Relaxed surfaces of NaAgSc2O4 (P63/mmc)

Miller indices refer to the conventional cell with roughly a = 3.2 Å, c = 23.1 Å. A slab's termination, or an adsorbate's site, needn't be the most stable one. Unless it was free, the lattice is the bulk crystal's, which may come from another functional.

A (10-10) slab (8 Ag, 8 Na, 32 O and 16 Sc atoms), relaxed in r2SCAN+rVV10:
64
Lattice="3.1666 0 0 0 23.0989 0 0 0 28.6117" pbc="T T F"
O 0 15.257 7.594
Ag 0 17.324 7.624
O 0 19.391 7.594
Sc 1.583 14.421 8.488
Sc 1.583 20.228 8.488
O 0 13.168 9.357
O 0 21.481 9.357
Na 1.583 0.025 10.072
Na 1.583 11.524 10.072
O 1.583 15.263 10.332
Ag 1.583 17.324 10.312
O 1.583 19.386 10.332
O 0 1.529 11.122
O 0 10.021 11.122
Sc 0 14.166 11.179
Sc 0 20.482 11.179
Sc 1.583 2.49 11.976
Sc 1.583 9.06 11.976
O 1.583 13.128 12.135
O 1.583 21.52 12.135
O 0 3.701 12.782
O 0 7.848 12.782
Ag 0 5.775 12.955
Na 0 11.593 12.959
O 0 15.26 13.023
Ag 0 17.324 12.993
O 0 19.388 13.023
Na 0 23.055 12.959
O 1.583 1.573 13.781
O 1.583 9.977 13.781
Sc 1.583 14.289 13.93
Sc 1.583 20.359 13.93
Sc 0 2.74 14.682
Sc 0 8.81 14.682
O 0 13.122 14.83
O 0 21.526 14.83
O 1.583 3.711 15.589
Ag 1.583 5.775 15.619
O 1.583 7.839 15.589
Na 1.583 0.044 15.653
Na 1.583 11.506 15.653
Ag 1.583 17.324 15.657
O 1.583 15.251 15.83
O 1.583 19.398 15.83
O 0 1.579 16.476
O 0 9.971 16.476
Sc 0 14.039 16.635
Sc 0 20.609 16.635
Sc 1.583 2.617 17.433
Sc 1.583 8.933 17.433
O 1.583 13.078 17.489
O 1.583 21.57 17.489
O 0 3.713 18.28
Ag 0 5.775 18.3
O 0 7.836 18.28
Na 0 11.575 18.54
Na 0 23.074 18.54
O 1.583 1.618 19.255
O 1.583 9.931 19.255
Sc 0 2.871 20.124
Sc 0 8.678 20.124
O 1.583 3.708 21.017
Ag 1.583 5.775 20.987
O 1.583 7.842 21.017

A (10-12) slab (8 Ag, 8 Na, 32 O and 16 Sc atoms), relaxed in r2SCAN+rVV10:
64
Lattice="3.1666 0 0 0 23.7412 0 0 0 26.5293" pbc="T T F"
O 0 14.738 7.528
Ag 0 16.739 8.004
O 0 0.608 8.082
Sc 1.583 13.728 8.227
O 0 18.764 8.427
O 0 12.329 8.806
Sc 1.583 1.357 8.951
Na 1.583 10.569 9.139
Na 0 22.479 9.3
Sc 1.583 19.321 9.504
O 0 8.884 9.833
O 0 2.361 10.127
O 1.583 14.166 10.208
Sc 1.583 7.752 10.445
O 0 20.478 10.539
O 1.583 0.008 10.553
Ag 0 4.337 10.699
Ag 1.583 16.175 10.666
Sc 0 12.907 10.805
O 0 6.397 10.958
O 1.583 18.189 11.148
O 1.583 11.687 11.499
Sc 0 0.965 11.644
Na 1.583 21.825 11.883
Na 0 10 11.967
Sc 0 19.088 12.228
O 1.583 8.232 12.414
O 1.583 1.671 12.809
O 0 13.576 12.841
Sc 0 6.888 13.019
O 0 23.12 13.2
Ag 1.583 3.7 13.26
Ag 0 15.607 13.269
O 1.583 19.928 13.33
Sc 1.583 12.419 13.511
O 1.583 5.73 13.689
O 0 17.636 13.721
O 0 11.074 14.116
Sc 1.583 0.218 14.301
Na 1.583 9.306 14.562
Na 0 21.222 14.647
Sc 1.583 18.341 14.885
O 0 7.62 15.03
O 0 1.117 15.381
O 1.583 12.909 15.571
Sc 1.583 6.399 15.724
Ag 1.583 14.969 15.831
Ag 0 3.132 15.863
O 0 19.299 15.977
O 1.583 22.569 15.99
Sc 0 11.554 16.084
O 0 5.141 16.321
O 1.583 16.946 16.402
O 1.583 10.423 16.697
Sc 0 23.726 17.025
Na 1.583 20.569 17.229
Na 0 8.738 17.39
Sc 0 17.95 17.579
O 1.583 6.978 17.723
O 1.583 0.542 18.102
Sc 0 5.578 18.302
O 1.583 18.699 18.447
Ag 1.583 2.567 18.526
O 1.583 4.569 19.001

A (0001) slab (4 Ag, 4 Na, 16 O and 8 Sc atoms), relaxed in r2SCAN+rVV10:
32
Lattice="3.1666 0 0 0 5.4847 0 0 0 37.9989" pbc="T T F"
Na 0 0.082 7.729
O 1.583 4.622 8.957
O 0 1.773 9.094
Sc 0 3.618 10.02
Sc 1.583 0.923 10.218
O 1.583 2.783 11.129
O 0 5.423 11.165
Ag 1.583 2.764 13.207
Ag 0 5.456 13.228
O 0 0.003 15.293
O 1.583 2.744 15.282
Sc 1.583 0.917 16.318
Sc 0 3.658 16.316
O 0 1.831 17.422
O 1.583 4.571 17.421
Na 1.583 2.743 19
Na 0 5.484 18.999
O 1.583 0.911 20.577
O 0 3.656 20.578
Sc 0 1.825 21.681
Sc 1.583 4.569 21.683
O 1.583 2.739 22.706
O 0 5.483 22.717
Ag 1.583 2.771 24.771
Ag 0 5.463 24.792
O 1.583 2.804 26.834
O 0 5.444 26.87
Sc 0 1.819 27.781
Sc 1.583 4.609 27.979
O 1.583 0.97 28.905
O 0 3.605 29.042
Na 1.583 2.66 30.27

A (10-10) slab (12 Ag, 12 Na, 48 O and 24 Sc atoms), relaxed in r2SCAN+rVV10 with the first 32 atoms held:
96
Lattice="3.1666 0 0 0 23.0989 0 0 0 34.0963" pbc="T T F"
Sc 0 2.675 14.763
Sc 0 8.874 14.763
O 0 13.121 14.763
O 0 21.528 14.763
Na 1.583 0 15.677
O 1.583 3.704 15.677
Ag 1.583 5.775 15.677
O 1.583 7.845 15.677
Na 1.583 11.549 15.677
O 1.583 15.254 15.677
Ag 1.583 17.324 15.677
O 1.583 19.395 15.677
O 0 1.571 16.591
O 0 9.978 16.591
Sc 0 14.225 16.591
Sc 0 20.423 16.591
Sc 1.583 2.675 17.505
Sc 1.583 8.874 17.505
O 1.583 13.121 17.505
O 1.583 21.528 17.505
Na 0 0 18.419
O 0 3.704 18.419
Ag 0 5.775 18.419
O 0 7.845 18.419
Na 0 11.549 18.419
O 0 15.254 18.419
Ag 0 17.324 18.419
O 0 19.395 18.419
O 1.583 1.571 19.333
O 1.583 9.978 19.333
Sc 1.583 14.225 19.333
Sc 1.583 20.423 19.333
O 0 15.252 7.525
O 0 19.396 7.525
Ag 0 17.324 7.561
Sc 1.583 14.405 8.41
Sc 1.583 20.244 8.41
O 0 13.15 9.283
O 0 21.498 9.283
Na 1.583 0.031 10.067
Na 1.583 11.519 10.067
O 1.583 15.257 10.249
Ag 1.583 17.324 10.24
O 1.583 19.392 10.249
Sc 0 14.168 11.099
Sc 0 20.481 11.099
O 0 1.565 11.176
O 0 9.984 11.176
Sc 1.583 2.504 12.047
Sc 1.583 9.046 12.047
O 1.583 13.1 12.04
O 1.583 21.548 12.04
O 0 3.696 12.887
O 0 7.853 12.887
Na 0 11.605 12.937
O 0 15.251 12.936
Ag 0 17.324 12.924
O 0 19.398 12.936
Na 0 23.043 12.937
Ag 0 5.775 13.055
Sc 1.583 14.242 13.838
Sc 1.583 20.407 13.838
O 1.583 1.555 13.852
O 1.583 9.994 13.852
O 0 13.105 20.244
O 0 21.544 20.244
Sc 0 2.692 20.258
Sc 0 8.857 20.258
Ag 1.583 17.324 21.042
Na 1.583 0.056 21.159
O 1.583 3.701 21.161
Ag 1.583 5.775 21.172
O 1.583 7.848 21.161
Na 1.583 11.494 21.159
O 1.583 15.246 21.209
O 1.583 19.403 21.209
Sc 0 14.053 22.049
Sc 0 20.595 22.049
O 0 1.551 22.056
O 0 9.999 22.056
O 1.583 13.115 22.92
O 1.583 21.534 22.92
Sc 1.583 2.618 22.998
Sc 1.583 8.931 22.998
O 0 3.707 23.847
O 0 7.842 23.847
Ag 0 5.775 23.857
Na 0 11.58 24.029
Na 0 23.068 24.029
O 1.583 1.601 24.814
O 1.583 9.949 24.814
Sc 0 2.855 25.687
Sc 0 8.694 25.687
Ag 1.583 5.775 26.536
O 1.583 3.703 26.571
O 1.583 7.847 26.571
